Relaxed surfaces of Sc6IrO12 (R-3)

Miller indices refer to the conventional cell with roughly a = 9.3 Å, c = 8.8 Å. A slab's termination, or an adsorbate's site, needn't be the most stable one. Unless it was free, the lattice is the bulk crystal's, which may come from another functional.

A (0001) slab with NH3 added as an adsorbate (H3Ir6NO72Sc36), relaxed in r2SCAN with the first 38 atoms held:
118
Lattice="9.2368 0 0 0 15.9986 0 0 0 22.7799" pbc="T T F"
O 1.14 4.095 6.336
O 7.592 4.958 6.335
O 0.494 6.939 6.336
O 5.758 12.094 6.337
O 2.973 12.957 6.336
O 5.113 14.937 6.334
O 1.828 0.215 6.666
O 8.129 1.477 6.667
O 3.886 6.302 6.667
O 6.448 8.214 6.666
O 3.511 9.477 6.666
O 8.505 14.301 6.666
Sc 0.826 1.968 7.087
Sc 5.907 6.293 7.088
Sc 2.494 7.732 7.088
Sc 5.445 9.968 7.087
Sc 1.289 14.292 7.088
Sc 7.111 15.729 7.088
Ir 9.233 5.331 7.196
Ir 4.615 13.33 7.196
Sc 3.731 0.527 7.508
Sc 6.909 2.97 7.507
Sc 3.204 4.499 7.507
Sc 8.351 8.525 7.506
Sc 2.291 10.969 7.508
Sc 7.823 12.498 7.507
O 5.685 1.191 7.695
O 2.805 2.473 7.694
O 5.354 4.329 7.695
O 1.068 9.192 7.695
O 7.423 10.473 7.695
O 0.736 12.328 7.696
O 8.73 3.735 8.317
O 1.63 5.695 8.316
O 8.1 6.565 8.315
O 4.113 11.734 8.316
O 6.25 13.697 8.315
O 3.481 14.564 8.315
O 0.771 1.411 9.106
O 5.463 6.627 9.098
O 3.004 7.949 9.098
O 5.379 9.418 9.101
O 0.861 14.624 9.11
O 7.624 15.94 9.102
O 3.819 0.873 9.576
O 6.555 2.874 9.571
O 3.467 4.248 9.571
O 8.445 8.877 9.576
O 1.94 10.871 9.575
O 8.076 12.245 9.573
Sc 5.89 0.977 9.869
Sc 2.534 2.41 9.873
Sc 5.441 4.606 9.87
Sc 1.268 8.982 9.875
Sc 7.144 10.407 9.872
Sc 0.815 12.603 9.869
Ir 4.615 7.997 10.138
Ir 0.007 15.995 10.154
Sc 8.413 3.391 10.399
Sc 2.088 5.586 10.402
Sc 7.966 7.013 10.403
Sc 3.794 11.391 10.401
Sc 6.694 13.598 10.397
Sc 3.318 15.022 10.422
O 1.151 3.75 10.696
O 7.294 5.124 10.701
O 0.789 7.114 10.705
O 5.769 11.751 10.705
O 2.671 13.12 10.711
O 5.382 15.12 10.716
O 1.583 0.039 11.225
O 8.381 1.372 11.172
O 3.847 6.582 11.179
O 6.224 8.039 11.181
O 3.765 9.368 11.178
O 8.456 14.569 11.18
O 0.493 12.227 11.945
O 5.773 1.449 11.953
O 3.015 2.338 11.952
O 5.118 4.287 11.964
O 1.127 9.419 11.971
O 7.592 10.281 11.967
O 8.501 3.672 12.571
O 1.813 5.512 12.585
O 8.166 6.806 12.587
O 3.872 11.655 12.584
O 6.4 13.521 12.591
O 3.522 14.798 12.629
Sc 1.411 3.484 12.757
Sc 6.948 5.029 12.771
Sc 0.885 7.456 12.771
Sc 6.02 11.492 12.769
Sc 2.306 12.995 12.769
Sc 5.485 15.485 12.775
Ir 4.633 2.682 13.07
Ir 9.227 10.655 13.08
Sc 7.928 1.71 13.169
Sc 3.795 6.018 13.188
Sc 6.737 8.267 13.19
Sc 3.32 9.692 13.188
Sc 8.368 14.014 13.181
Sc 2.098 0.19 13.358
O 0.713 1.701 13.616
O 5.724 6.52 13.621
O 2.784 7.771 13.618
O 5.34 9.69 13.62
O 1.062 14.436 13.635
O 7.39 15.781 13.625
O 4.194 1.068 13.938
O 6.28 3.062 13.934
O 1.633 11.035 13.944
O 8.077 11.894 13.935
O 3.491 3.9 13.961
O 8.73 9.057 13.958
N 2.192 0.182 15.703
H 1.521 0.891 15.977
H 3.101 0.463 16.051
H 1.918 15.307 16.135
